Relaxed structures: Fm-3m Al(111) on I4/mcm Co2B(101)

7 cells of Al(111) on 3 of Co2B(101), with [1-21] along [010]; the film is strained by +0.9% and −1.1% in the plane and +0.2% along its normal. The learned potential PET-MAD placed the film on the substrate, for up to three pairs of terminations. DFT then relaxed up to 6 Å on each side of the interface, with the rest of the substrate held and the rest of the film rigid, and the same atoms of each slab alone.

The interface (Al42B21Co42), relaxed in r2SCAN+rVV10:
105
Lattice="-2.9654 3.9182 0 -6.2829 -7.8363 0 0 0 38.4" pbc="T T F"
Co -8.274 -4.219 7.507
Co -4.203 -4.219 7.507
Co -3.097 -0.301 7.507
B -7.237 -2.396 7.769
B -3.166 -2.396 7.769
B -2.06 1.522 7.769
Co -6.308 -5.812 8.03
Co -5.202 -1.894 8.03
Co -4.096 2.024 8.03
Co -6.308 -3.736 9.113
Co -5.202 0.182 9.113
Co -1.131 0.182 9.113
B -8.343 -3.233 9.374
B -4.272 -3.233 9.374
B -3.166 0.685 9.374
Co -4.341 -5.329 9.636
Co -3.236 -1.411 9.636
Co -2.13 2.508 9.636
Co -6.414 -5.893 10.719
Co -5.309 -1.975 10.719
Co -4.203 1.944 10.719
B -5.378 -4.07 10.98
B -4.272 -0.152 10.98
B -0.201 -0.152 10.98
Co -7.413 -3.568 11.242
Co -3.342 -3.568 11.242
Co -2.236 0.351 11.242
Co -4.448 -5.41 12.324
Co -3.342 -1.491 12.324
Co -2.236 2.427 12.324
B -6.484 -4.907 12.586
B -5.378 -0.989 12.586
B -1.307 -0.989 12.586
Co -6.553 -7.003 12.848
Co -5.447 -3.085 12.848
Co -4.341 0.834 12.848
Co -7.526 -3.656 13.944
Co -3.448 -3.642 13.918
Co -2.343 0.273 13.943
B -7.592 -5.744 14.202
B -6.474 -1.811 14.155
B -2.407 -1.816 14.195
Co -4.433 -1.309 14.45
Co -5.552 -5.254 14.455
Co -3.336 2.608 14.465
Co -5.553 -3.158 15.461
Co -4.437 0.758 15.514
Co -6.656 -7.08 15.551
B -3.537 -2.655 15.804
B -2.446 1.284 15.849
B -7.589 -2.675 15.863
Co -6.518 -0.863 16.029
Co -7.658 -4.768 16.097
Co -2.482 -0.836 16.082
Co -5.613 -5.314 17.18
B -4.577 -3.484 17.168
Co -4.559 -1.379 17.242
B -3.535 0.491 17.311
Co -3.449 2.602 17.308
B -8.641 -3.43 17.355
Co -6.563 -3.018 17.622
Co -2.61 -2.996 17.598
Co -1.528 0.96 17.666
Al -2.568 -1.047 18.8
Al -7.265 -4.842 18.922
Al -4.707 -2.968 19.285
Al -7.515 -1.89 19.403
Al -3.151 1.473 19.426
Al -5.209 -0.34 19.481
Al -0.377 0.293 19.536
Al -6.07 -6.04 21.671
Al -3.871 -4.369 21.658
Al -6.439 -3.274 21.684
Al -4.213 -1.6 21.668
Al -2.027 0.043 21.677
Al -4.592 1.211 21.714
Al -2.335 2.878 21.671
Al -5.455 -4.559 24.022
Al -8.047 -3.44 24.022
Al -3.237 -2.88 24.022
Al -5.829 -1.761 24.022
Al -1.018 -1.201 24.022
Al -3.61 -0.081 24.022
Al -1.391 1.598 24.022
Al -7.059 -4.746 26.325
Al -4.84 -3.067 26.325
Al -7.432 -1.947 26.325
Al -2.622 -1.387 26.325
Al -5.214 -0.268 26.325
Al -0.403 0.292 26.325
Al -2.995 1.411 26.325
Al -6.08 -6.035 28.623
Al -3.861 -4.356 28.623
Al -6.453 -3.237 28.623
Al -4.234 -1.557 28.623
Al -2.015 0.122 28.623
Al -4.607 1.241 28.623
Al -2.389 2.921 28.623
Al -5.472 -4.532 30.943
Al -8.065 -3.413 30.943
Al -3.254 -2.853 30.943
Al -5.846 -1.734 30.943
Al -1.035 -1.174 30.943
Al -3.627 -0.054 30.943
Al -1.408 1.625 30.943

The strained slab of Fm-3m Al(111) alone (Al42), relaxed in r2SCAN+rVV10:
42
Lattice="-2.9654 3.9182 0 -6.2829 -7.8363 0 0 0 25.6" pbc="T T F"
Al -7.028 -4.732 6.992
Al -4.809 -3.053 6.992
Al -7.401 -1.933 6.992
Al -2.59 -1.373 6.992
Al -5.182 -0.254 6.992
Al -0.372 0.306 6.992
Al -2.964 1.425 6.992
Al -6.054 -6.033 9.334
Al -3.836 -4.354 9.334
Al -6.428 -3.234 9.334
Al -4.209 -1.555 9.334
Al -1.99 0.124 9.334
Al -4.582 1.244 9.334
Al -2.364 2.923 9.334
Al -5.441 -4.533 11.649
Al -8.033 -3.413 11.649
Al -3.222 -2.854 11.649
Al -5.814 -1.734 11.649
Al -1.004 -1.174 11.649
Al -3.596 -0.055 11.649
Al -1.377 1.624 11.649
Al -7.045 -4.719 13.951
Al -4.826 -3.04 13.951
Al -7.418 -1.921 13.951
Al -2.607 -1.361 13.951
Al -5.199 -0.242 13.951
Al -0.388 0.318 13.951
Al -2.981 1.438 13.951
Al -6.065 -6.009 16.249
Al -3.846 -4.33 16.249
Al -6.439 -3.21 16.249
Al -4.22 -1.531 16.249
Al -2.001 0.148 16.249
Al -4.593 1.268 16.249
Al -2.374 2.947 16.249
Al -5.458 -4.506 18.569
Al -8.05 -3.386 18.569
Al -3.239 -2.827 18.569
Al -5.831 -1.707 18.569
Al -1.021 -1.147 18.569
Al -3.613 -0.028 18.569
Al -1.394 1.651 18.569
